Relaxed structures from a DFT study of these cases:
- Hf on Zn's site with added H near the interface of amorphous HfO2 on amorphous InGaZn4O7
- Hf on Zn's site near the interface of amorphous HfO2 on amorphous InGaZn4O7

They can include metastable forms and reference structures, such as a clean host or a free molecule. Learned potentials proposed many of the starting structures, and made any amorphous part.

A periodic cell (Ga11Hf41In11O157Zn43, charge +1, net moment 1 μB), relaxed in r2SCAN:
263
Lattice="11 0 0 0 11 0 0 0 26.5684" pbc="T T T"
O 4.379 8.581 0.112
O 2.921 6.468 0.65
O 10.894 7.124 0.57
In 1.533 2.519 0.828
O 6.739 8.976 0.942
O 9.702 9.513 0.874
Zn 7.314 7.122 1.148
Zn 0.158 10.795 1.062
O 6.155 5.557 1.298
Zn 5.87 1.803 1.479
O 1.303 4.469 1.474
Zn 2.866 8.365 1.483
O 1.86 9.963 1.464
O 5.163 10.983 1.516
In 7.972 10.517 1.605
O 10.879 1.596 1.976
Zn 4.409 5.999 1.987
Zn 3.318 0.053 2.162
O 7.802 1.472 2.25
Zn 10.144 7.948 2.217
O 2.647 1.865 2.462
O 5.378 3.282 2.573
O 8.904 4.147 2.642
Zn 5.531 9.154 2.579
Ga 9.308 2.381 2.733
Zn 6.928 4.375 2.692
O 8.401 7.262 2.794
O 4.24 7.791 2.867
Zn 1.457 5.165 3.238
O 3.438 5.419 3.618
O 0.103 6.508 3.642
O 7.056 9.976 3.595
Zn 0.981 1.842 3.696
In 3.74 3.217 3.773
O 10.252 9.17 3.918
O 4.006 10.553 3.991
In 9.05 5.709 4.129
Zn 5.788 0.228 4.435
O 1.714 3.519 4.44
O 9.955 1.883 4.472
O 2.185 8.341 4.524
Zn 8.2 8.701 4.5
O 7.104 4.874 4.612
Ga 3.615 7.039 4.623
Zn 10.132 10.95 4.701
Ga 0.405 7.948 4.772
O 5.05 2.058 5.04
O 1.272 0.295 5.056
Ga 2.733 10.014 5.141
Zn 6.394 3.36 5.49
O 8.284 7.191 5.693
O 5.055 7.388 5.715
Zn 1.067 4.681 5.931
O 10.067 4.955 5.872
Zn 9.572 3.054 6.091
Zn 6.54 6.149 6.077
O 8.882 10.393 6.09
O 2.405 6.097 6.277
O 5.991 10.817 6.421
Ga 1.192 1.34 6.615
O 0.106 7.93 6.581
O 7.787 2.393 6.747
Zn 4.695 1.313 6.787
Zn 5.316 8.95 6.847
O 0.457 2.976 6.923
O 5.416 4.532 6.89
O 3.26 9.453 6.852
Ga 7.675 0.477 6.958
In 9.503 6.548 7.344
Zn 10.175 9.55 7.32
O 2.861 1.119 7.37
Zn 3.761 5.312 7.458
Zn 2.016 7.638 7.579
O 0.152 0.246 7.696
O 7.712 5.49 8.009
In 6.665 3.626 8.414
O 6.297 8.312 8.45
Ga 2.665 10.448 8.412
O 5.243 2.054 8.522
Zn 0.677 3.898 8.697
O 9.389 8.401 8.738
O 7.664 0.223 8.781
O 2.653 4.106 8.829
O 10.826 5.647 8.769
O 3.546 6.889 8.921
O 1.521 9.049 8.885
Zn 3.33 2.316 9.179
Ga 0.234 0.924 9.417
O 4.244 10.329 9.46
Zn 5.795 0.534 9.573
In 6.758 6.44 9.595
Zn 4.601 8.398 9.691
O 2.047 0.772 9.817
O 10.726 2.611 9.795
In 7.683 9.311 9.846
O 5.422 4.831 10.073
In 10.897 8.974 10.225
O 7.432 3.033 10.435
In 3.358 5.391 10.396
O 10.021 10.946 10.363
Zn 8.285 1.255 10.5
Ga 10.389 5.92 10.509
O 8.523 6.093 10.862
O 6.183 7.922 10.978
O 4.065 2.053 11.091
O 0.64 7.179 11.144
O 6.816 10.935 11.183
Zn 5.638 3.259 11.342
In 3.381 10.97 11.43
O 9.015 8.844 11.496
Zn 8.477 4.229 11.591
Zn 10.749 2.546 11.736
O 10.479 4.507 11.711
O 3.925 8.974 11.771
O 1.353 9.854 11.777
O 2.272 4.453 12.001
O 3.757 6.566 12.249
Zn 2.634 2.58 12.277
Hf 2.151 8.051 12.336
Zn 9.438 10.562 12.299
O 9.136 1.515 12.406
Zn 8.356 7.331 12.488
Ga 5.183 7.774 12.61
O 1.001 1.687 12.94
Zn 0.669 5.178 13.097
Zn 6.368 10.904 13.077
O 5.243 3.869 13.187
O 4.388 0.362 13.382
O 6.653 6.944 13.425
O 8.31 4.073 13.538
Zn 3.589 4.938 13.453
Zn 1.029 10.692 13.611
O 1.373 6.856 13.801
Zn 6.591 5.008 13.912
O 9.559 6.605 13.889
O 6.749 1.658 14.012
Ga 8.477 2.273 14.005
O 10.23 9.87 13.959
O 2.31 9.127 14.121
O 2.981 2.769 14.276
O 7.253 9.612 14.283
Zn 10.745 8.003 14.403
O 0.004 4.09 14.636
O 4.675 8.158 14.578
Hf 4.913 2.2 14.683
Zn 4.016 10.094 14.88
Hf 1.111 2.411 14.981
O 3.157 5.532 15.212
O 9.663 1.566 15.303
Hf 9.348 5.16 15.282
O 1.353 0.462 15.439
Hf 2.615 7.483 15.495
Hf 6.659 7.816 15.458
Hf 8.845 10.263 15.465
O 7.342 5.826 15.57
O 4.734 0.743 16.084
O 5.077 3.733 16.055
O 0.742 7.963 16.149
O 8.579 8.325 16.129
O 8.196 3.676 16.171
O 7.612 0.519 16.497
O 1.837 3.193 16.737
O 3.125 9.165 16.733
O 10.312 9.971 16.829
O 5.958 9.201 16.922
Hf 3.342 4.621 17.001
O 9.817 5.993 17.043
O 5.614 6.698 16.96
Hf 1.377 10.262 17.071
Hf 8.74 2.081 17.293
Hf 6.616 4.768 17.318
O 3.036 6.637 17.498
Hf 5.872 0.149 17.627
Hf 10.228 7.923 17.557
Hf 4.581 8.057 18.006
O 10.219 3.54 18.101
O 1.902 0.763 18.183
O 7.237 2.969 18.34
O 10.187 1.052 18.361
O 4.802 4.487 18.451
Hf 0.866 2.397 18.575
O 7.676 5.876 18.718
O 0.688 9.106 18.701
O 4.689 9.992 18.894
O 7.499 0.403 18.965
O 8.866 8.657 18.954
O 2.23 4.041 19.122
O 5.105 1.604 19.184
Hf 9.507 5.128 19.202
O 0.143 6.571 19.191
Hf 9.28 10.649 19.612
O 5.547 7.503 19.752
Hf 4.169 3.372 20.047
Hf 7.153 2.074 20.325
Hf 1.577 5.604 20.348
Hf 7.615 7.709 20.261
O 8.587 3.666 20.417
Hf 4.346 0.093 20.513
O 0.548 2.12 20.55
O 2.639 7.453 20.628
Hf 1.171 8.914 20.587
O 2.402 10.456 20.662
O 8.911 1.161 20.881
O 10.801 4.689 20.881
O 8.876 6.425 20.98
O 10.806 10.392 21.036
O 3.288 1.816 21.072
O 5.844 3.506 21.096
O 8.256 9.556 21.247
O 3.403 4.891 21.295
O 6.115 0.589 21.424
Hf 4.634 7.404 21.649
Hf 9.896 2.781 21.661
O 4.687 9.481 21.797
Hf 1.562 0.912 21.883
O 10.943 7.907 22.039
O 6.656 7.996 22.131
O 1.31 5.827 22.44
O 5.676 5.9 22.576
Hf 10.033 5.959 22.608
O 7.785 2.576 22.675
Hf 6.55 10.053 22.671
O 1.581 3.059 22.894
Hf 9.88 9.862 22.872
O 10.793 1.13 23.006
Hf 6.461 4.102 23.011
O 1.498 9.638 22.958
Hf 2.807 4.495 23.235
O 10.19 3.966 23.306
O 3.538 7.364 23.359
O 8.16 5.485 23.483
Hf 1.493 7.632 23.514
O 8.253 10.874 23.542
O 4.56 3.454 23.633
O 2.519 0.859 23.702
O 8.854 8.196 23.717
Hf 7.036 7.119 24.097
O 5.695 0.616 24.218
O 10.887 6.714 24.533
O 6.049 8.932 24.473
Hf 0.391 2.472 24.571
Hf 7.687 1.474 24.668
O 2.377 5.698 24.842
O 10.722 9.693 24.759
Hf 4.069 1.826 24.87
O 7.121 3.557 25.003
Zn 9.042 4.13 25.014
Hf 1.825 10.413 24.965
O 9.462 2.075 25.185
O 5.551 6.082 25.201
O 2.097 8.411 25.296
O 2.339 2.949 25.455
Hf 3.869 7.137 25.472
Hf 9.797 8.124 25.689
O 3.628 0.005 25.802
O 10.908 4.117 25.8
O 8.112 7.069 25.903
O 0.828 0.892 26.006
Hf 5.534 10.158 26.109
O 7.273 0.339 26.293
Zn 5.865 4.385 26.31
O 5.049 2.589 26.407
Hf 1.045 5.658 26.45

A periodic cell (Ga11Hf41In11O157Zn43, charge +2), relaxed in HSE06:
263
Lattice="11 0 0 0 11 0 0 0 26.5684" pbc="T T T"
O 4.393 8.594 0.074
O 2.929 6.488 0.62
O 10.907 7.133 0.566
In 1.529 2.536 0.826
O 6.759 8.986 0.911
O 9.71 9.522 0.884
Zn 0.173 10.809 1.041
Zn 7.318 7.121 1.126
O 6.15 5.557 1.3
Zn 2.859 8.396 1.386
Zn 5.877 1.808 1.455
O 1.331 4.488 1.463
O 1.854 9.977 1.516
O 5.155 10.989 1.497
In 7.977 10.527 1.566
Zn 4.392 6.015 1.944
O 10.891 1.617 1.974
Zn 3.317 0.078 2.173
O 7.822 1.461 2.235
Zn 10.156 7.945 2.217
O 2.642 1.891 2.461
Zn 5.545 9.2 2.514
O 5.381 3.263 2.594
Ga 9.314 2.377 2.723
O 8.895 4.136 2.669
Zn 6.916 4.381 2.697
O 8.414 7.243 2.794
O 4.254 7.834 2.803
Zn 1.475 5.177 3.232
O 3.453 5.466 3.629
O 7.066 9.976 3.579
Zn 0.985 1.858 3.702
O 0.103 6.49 3.676
In 3.739 3.228 3.761
O 10.262 9.151 3.945
O 3.997 10.556 4
In 9.043 5.692 4.135
Zn 5.779 0.203 4.45
O 1.734 3.535 4.442
Zn 8.196 8.645 4.427
O 9.959 1.874 4.46
Ga 3.698 7.14 4.502
O 7.091 4.867 4.618
O 2.199 8.326 4.585
Zn 10.127 10.939 4.709
Ga 0.412 7.925 4.799
O 1.28 0.308 5.076
O 5.017 2.077 5.058
Ga 2.73 10.024 5.156
Zn 6.365 3.368 5.513
O 8.265 7.176 5.693
O 5.047 7.416 5.697
O 10.023 4.931 5.878
Zn 1.022 4.642 5.95
Zn 9.552 3.027 6.084
Zn 6.513 6.155 6.051
O 8.908 10.456 6.133
O 2.285 6.015 6.447
O 6.002 10.832 6.424
Ga 1.191 1.321 6.647
O 0.052 7.911 6.589
Zn 4.676 1.301 6.794
O 7.766 2.402 6.768
O 0.426 2.94 6.936
O 5.416 4.557 6.919
Zn 5.297 8.96 6.879
O 3.296 9.529 6.856
Ga 7.668 0.492 6.983
In 9.474 6.526 7.343
Zn 10.149 9.538 7.336
O 2.853 1.144 7.413
Zn 3.732 5.28 7.488
O 0.214 0.191 7.736
Zn 1.912 7.518 7.681
O 7.71 5.478 8.06
In 6.644 3.637 8.435
Ga 2.651 10.423 8.424
O 5.259 2.051 8.522
O 6.29 8.304 8.475
Zn 0.675 3.884 8.716
O 7.658 0.205 8.795
O 10.804 5.635 8.768
O 9.375 8.385 8.754
O 2.65 4.074 8.891
O 1.523 9.004 8.899
O 3.552 6.86 8.987
Zn 3.334 2.284 9.196
Ga 0.252 0.891 9.447
O 4.238 10.317 9.469
Zn 5.788 0.517 9.57
In 6.754 6.438 9.619
Zn 4.59 8.386 9.731
O 2.056 0.725 9.846
O 10.753 2.575 9.807
In 7.679 9.302 9.862
O 5.434 4.822 10.081
In 10.889 8.958 10.232
O 7.426 3.023 10.429
In 3.377 5.363 10.427
O 10.025 10.918 10.366
Zn 8.273 1.24 10.518
Ga 10.373 5.916 10.507
O 8.515 6.08 10.867
O 6.186 7.903 10.992
O 4.07 2.023 11.098
O 0.618 7.172 11.139
O 6.813 10.918 11.182
Zn 5.638 3.238 11.355
In 3.383 10.944 11.438
O 9.004 8.832 11.489
Zn 8.483 4.217 11.591
O 10.482 4.495 11.69
Zn 10.756 2.534 11.752
O 3.924 8.957 11.768
O 1.35 9.834 11.779
O 2.282 4.446 12.007
O 3.756 6.559 12.249
Zn 2.655 2.578 12.296
Hf 2.147 8.038 12.334
Zn 9.443 10.543 12.304
O 9.134 1.506 12.4
Zn 8.356 7.319 12.498
Ga 5.178 7.759 12.627
O 1.021 1.676 12.94
Zn 0.648 5.178 13.099
Zn 6.36 10.905 13.084
O 5.241 3.872 13.184
O 4.376 0.353 13.369
O 6.653 6.937 13.432
O 8.306 4.059 13.532
Zn 3.585 4.936 13.469
Zn 1.033 10.675 13.625
O 1.369 6.855 13.794
Zn 6.596 5 13.927
O 9.568 6.583 13.884
O 6.74 1.662 13.993
Ga 8.47 2.264 14.002
O 10.229 9.864 13.962
O 2.316 9.114 14.112
O 2.989 2.768 14.285
O 7.271 9.619 14.28
Zn 10.731 7.993 14.418
O 10.998 4.071 14.625
O 4.688 8.162 14.564
Hf 4.917 2.205 14.692
Zn 4.018 10.091 14.884
Hf 1.12 2.406 14.981
O 3.142 5.537 15.216
O 9.643 1.554 15.297
Hf 9.346 5.149 15.29
O 1.351 0.461 15.441
Hf 2.606 7.487 15.496
Hf 6.67 7.822 15.458
Hf 8.852 10.268 15.475
O 7.351 5.828 15.574
O 5.078 3.744 16.047
O 4.742 0.746 16.076
O 0.742 7.967 16.15
O 8.592 8.327 16.119
O 8.188 3.674 16.166
O 7.611 0.521 16.499
O 1.83 3.197 16.733
O 3.126 9.167 16.723
O 10.318 9.969 16.838
O 5.961 9.207 16.913
Hf 3.336 4.628 17.001
O 9.819 5.996 17.037
O 5.624 6.708 16.953
Hf 1.374 10.263 17.079
Hf 8.734 2.087 17.295
Hf 6.616 4.777 17.319
O 3.047 6.645 17.488
Hf 5.876 0.153 17.623
Hf 10.233 7.922 17.564
Hf 4.589 8.065 17.994
O 10.213 3.541 18.091
O 1.889 0.772 18.176
O 7.24 2.984 18.339
O 10.18 1.06 18.359
O 4.801 4.49 18.438
Hf 0.859 2.405 18.567
O 7.681 5.89 18.718
O 0.7 9.1 18.704
O 4.694 9.998 18.885
O 7.501 0.421 18.958
O 8.868 8.667 18.95
O 2.235 4.052 19.105
O 5.109 1.609 19.179
Hf 9.504 5.128 19.201
O 0.139 6.563 19.18
Hf 9.277 10.658 19.612
O 5.55 7.513 19.745
Hf 4.172 3.38 20.035
Hf 7.621 7.708 20.247
Hf 7.153 2.081 20.32
Hf 1.577 5.615 20.336
O 8.589 3.67 20.416
Hf 4.352 0.103 20.503
O 0.547 2.138 20.545
O 2.634 7.459 20.625
Hf 1.182 8.935 20.595
O 2.408 10.477 20.664
O 8.909 1.168 20.877
O 10.801 4.696 20.876
O 8.886 6.431 20.968
O 10.803 10.396 21.03
O 3.295 1.828 21.056
O 5.843 3.513 21.088
O 8.258 9.562 21.242
O 3.396 4.893 21.277
O 6.115 0.595 21.417
Hf 4.642 7.422 21.638
Hf 9.892 2.782 21.656
O 4.7 9.489 21.783
Hf 1.571 0.942 21.871
O 10.947 7.915 22.039
O 6.663 7.998 22.116
O 1.308 5.837 22.428
O 5.671 5.913 22.577
Hf 10.042 5.959 22.586
O 7.782 2.583 22.668
Hf 6.561 10.055 22.651
O 1.594 3.069 22.902
O 1.502 9.64 22.941
Hf 9.881 9.867 22.863
O 10.807 1.141 23.001
Hf 6.461 4.116 22.995
Hf 2.814 4.513 23.213
O 10.198 3.972 23.298
O 3.534 7.372 23.342
O 8.164 5.496 23.462
Hf 1.49 7.637 23.507
O 8.255 10.879 23.534
O 4.558 3.472 23.632
O 2.533 0.869 23.684
O 8.856 8.213 23.721
Hf 7.051 7.129 24.085
O 5.699 0.627 24.223
O 6.055 8.94 24.449
O 10.893 6.72 24.53
Hf 7.689 1.487 24.644
Hf 0.392 2.483 24.566
O 10.736 9.691 24.748
O 2.384 5.712 24.825
Hf 4.065 1.842 24.866
Hf 1.829 10.427 24.929
O 7.122 3.567 24.98
Zn 9.046 4.137 24.995
O 9.462 2.09 25.172
O 5.563 6.103 25.196
O 2.107 8.429 25.281
Hf 3.879 7.151 25.435
O 2.336 2.946 25.471
Hf 9.808 8.129 25.679
O 3.628 0.016 25.782
O 10.915 4.123 25.802
O 8.13 7.066 25.893
O 0.836 0.895 25.996
Hf 5.54 10.178 26.073
O 7.269 0.361 26.282
Zn 5.869 4.4 26.283
O 5.05 2.607 26.401
Hf 1.05 5.665 26.43

A periodic cell (Ga11Hf41In11O157Zn43, charge +1, net moment 1 μB), relaxed in HSE06:
263
Lattice="11 0 0 0 11 0 0 0 26.5684" pbc="T T T"
O 4.377 8.58 0.093
O 2.917 6.471 0.63
O 10.893 7.122 0.556
In 1.532 2.517 0.828
O 6.735 8.972 0.934
O 9.7 9.512 0.87
Zn 7.315 7.113 1.138
Zn 0.166 10.794 1.054
O 6.146 5.552 1.296
Zn 5.879 1.792 1.461
O 1.307 4.468 1.455
Zn 2.864 8.37 1.455
O 1.857 9.964 1.493
O 5.151 10.977 1.503
In 7.966 10.505 1.586
O 10.892 1.603 1.969
Zn 4.403 6.019 1.979
Zn 3.313 0.063 2.178
O 7.827 1.45 2.226
Zn 10.15 7.934 2.215
O 2.648 1.878 2.455
O 5.389 3.255 2.578
Zn 5.525 9.165 2.567
Ga 9.315 2.371 2.723
O 8.902 4.132 2.652
Zn 6.921 4.374 2.694
O 8.411 7.238 2.79
O 4.228 7.803 2.859
Zn 1.469 5.16 3.22
O 3.449 5.422 3.616
O 0.107 6.497 3.649
O 7.058 9.968 3.584
Zn 0.986 1.849 3.701
In 3.75 3.216 3.762
O 10.255 9.156 3.925
O 4.003 10.554 4.002
In 9.053 5.69 4.13
O 1.732 3.525 4.429
Zn 5.785 0.212 4.452
O 9.963 1.875 4.457
Zn 8.206 8.665 4.458
O 7.107 4.865 4.608
Ga 3.62 7.046 4.613
O 2.183 8.334 4.551
Zn 10.134 10.941 4.712
Ga 0.403 7.933 4.779
O 5.04 2.073 5.048
O 1.281 0.299 5.067
Ga 2.731 10.01 5.149
Zn 6.396 3.362 5.514
O 8.289 7.173 5.688
O 5.057 7.4 5.699
Zn 1.071 4.67 5.927
O 10.067 4.947 5.867
Zn 9.583 3.041 6.086
Zn 6.534 6.151 6.053
O 8.899 10.415 6.111
O 2.408 6.083 6.291
O 6.001 10.824 6.428
Ga 1.202 1.329 6.632
O 0.094 7.914 6.582
Zn 4.697 1.319 6.793
O 7.793 2.392 6.756
O 0.468 2.965 6.922
O 5.435 4.548 6.91
Zn 5.317 8.947 6.861
O 3.264 9.462 6.858
Ga 7.681 0.481 6.97
In 9.499 6.532 7.342
Zn 10.173 9.539 7.329
O 2.867 1.113 7.385
Zn 3.762 5.306 7.478
Zn 2.01 7.624 7.589
O 0.178 0.23 7.712
O 7.731 5.481 8.047
In 6.672 3.633 8.426
Ga 2.668 10.438 8.422
O 5.259 2.058 8.527
O 6.302 8.306 8.469
Zn 0.678 3.89 8.705
O 9.393 8.393 8.748
O 7.67 0.208 8.787
O 10.816 5.637 8.772
O 2.66 4.098 8.852
O 3.544 6.88 8.946
O 1.52 9.042 8.891
Zn 3.342 2.306 9.188
Ga 0.252 0.905 9.43
O 4.246 10.321 9.468
Zn 5.801 0.518 9.561
In 6.766 6.436 9.608
Zn 4.608 8.39 9.708
O 2.061 0.755 9.828
O 10.752 2.59 9.804
In 7.691 9.304 9.851
O 5.426 4.837 10.083
In 10.898 8.967 10.224
O 7.432 3.034 10.439
In 3.369 5.385 10.405
O 10.038 10.932 10.369
Zn 8.28 1.251 10.506
Ga 10.387 5.924 10.508
O 8.527 6.092 10.871
O 6.184 7.907 10.987
O 4.065 2.037 11.103
O 0.633 7.185 11.145
O 6.825 10.927 11.182
Zn 5.633 3.256 11.343
In 3.39 10.961 11.43
O 9.014 8.84 11.491
Zn 8.487 4.229 11.591
Zn 10.754 2.543 11.743
O 10.486 4.507 11.701
O 3.929 8.976 11.782
O 1.36 9.855 11.785
O 2.282 4.462 12.006
O 3.754 6.574 12.248
Zn 2.646 2.592 12.291
Hf 2.152 8.056 12.337
Zn 9.446 10.552 12.297
O 9.139 1.513 12.406
Zn 8.358 7.328 12.491
Ga 5.182 7.768 12.615
O 1.013 1.694 12.95
Zn 0.662 5.186 13.099
Zn 6.368 10.915 13.077
O 5.246 3.874 13.193
O 4.387 0.368 13.383
O 6.652 6.951 13.435
O 8.314 4.071 13.543
Zn 3.595 4.948 13.458
Zn 1.032 10.692 13.622
O 1.37 6.87 13.8
Zn 6.6 5.011 13.92
O 9.561 6.604 13.897
O 6.75 1.664 14.014
Ga 8.475 2.272 13.995
O 10.226 9.878 13.969
O 2.314 9.129 14.124
O 2.988 2.775 14.29
O 7.26 9.626 14.294
Zn 10.738 8.008 14.413
O 0.004 4.09 14.64
O 4.679 8.16 14.579
Hf 4.917 2.205 14.686
Zn 4.021 10.095 14.879
Hf 1.12 2.418 14.981
O 3.144 5.542 15.213
O 9.638 1.572 15.308
Hf 9.345 5.162 15.289
O 1.342 0.472 15.447
Hf 2.611 7.493 15.495
Hf 6.663 7.827 15.46
Hf 8.845 10.272 15.478
O 7.345 5.835 15.576
O 4.741 0.755 16.086
O 5.075 3.747 16.054
O 8.585 8.335 16.13
O 8.186 3.694 16.182
O 0.742 7.979 16.155
O 7.614 0.521 16.518
O 1.831 3.201 16.742
O 3.124 9.168 16.733
O 10.31 9.977 16.848
O 5.956 9.209 16.922
Hf 3.338 4.628 16.995
O 9.816 6.003 17.044
O 5.622 6.709 16.962
Hf 1.369 10.262 17.074
Hf 8.735 2.098 17.29
Hf 6.612 4.777 17.319
O 3.045 6.645 17.489
Hf 5.87 0.154 17.63
Hf 10.23 7.927 17.565
Hf 4.583 8.066 17.998
O 10.214 3.547 18.093
O 1.877 0.77 18.179
O 7.228 2.969 18.338
O 10.165 1.068 18.37
O 4.794 4.49 18.445
Hf 0.855 2.406 18.572
O 7.674 5.883 18.723
O 0.697 9.101 18.706
O 4.685 9.998 18.892
O 7.48 0.398 18.982
O 8.866 8.661 18.959
O 2.227 4.047 19.118
O 5.098 1.607 19.186
Hf 9.5 5.13 19.204
O 0.136 6.564 19.188
Hf 9.266 10.656 19.613
O 5.544 7.514 19.752
Hf 4.165 3.378 20.039
Hf 7.144 2.074 20.324
Hf 1.569 5.61 20.343
Hf 7.613 7.709 20.257
O 8.583 3.662 20.41
Hf 4.343 0.1 20.51
O 0.539 2.134 20.549
O 2.627 7.455 20.632
Hf 1.173 8.931 20.597
O 2.399 10.475 20.665
O 8.899 1.162 20.884
O 10.792 4.693 20.877
O 8.874 6.427 20.975
O 10.794 10.39 21.032
O 3.286 1.825 21.061
O 5.837 3.509 21.091
O 8.25 9.556 21.249
O 3.39 4.89 21.284
O 6.103 0.593 21.426
Hf 4.633 7.416 21.646
Hf 9.883 2.778 21.657
O 4.687 9.486 21.792
Hf 1.562 0.937 21.875
O 10.94 7.908 22.037
O 6.651 7.998 22.125
O 1.301 5.827 22.432
O 5.67 5.906 22.572
Hf 10.032 5.955 22.594
O 7.775 2.58 22.669
Hf 6.545 10.055 22.666
O 1.585 3.061 22.905
O 1.503 9.629 22.94
Hf 9.867 9.859 22.863
O 10.798 1.136 23
Hf 6.454 4.109 23.002
Hf 2.806 4.504 23.221
O 10.186 3.967 23.295
O 3.528 7.355 23.349
O 8.155 5.491 23.471
Hf 1.485 7.629 23.507
O 8.247 10.875 23.538
O 4.551 3.463 23.633
O 2.525 0.858 23.686
O 8.846 8.207 23.719
Hf 7.037 7.124 24.092
O 5.694 0.619 24.218
O 10.882 6.715 24.522
O 6.045 8.934 24.46
Hf 0.385 2.472 24.571
Hf 7.677 1.476 24.659
O 10.73 9.68 24.741
O 2.372 5.699 24.83
Hf 4.061 1.828 24.866
Hf 1.825 10.415 24.936
O 7.115 3.559 24.986
Zn 9.038 4.128 24.996
O 9.453 2.081 25.172
O 5.548 6.092 25.194
O 2.1 8.416 25.279
O 2.333 2.935 25.469
Hf 3.862 7.139 25.456
Hf 9.798 8.125 25.68
O 3.625 0.003 25.78
O 10.906 4.117 25.789
O 8.116 7.068 25.894
O 0.828 0.884 25.99
Hf 5.529 10.159 26.101
O 7.266 0.338 26.284
Zn 5.859 4.389 26.296
O 5.052 2.588 26.394
Hf 1.042 5.654 26.436
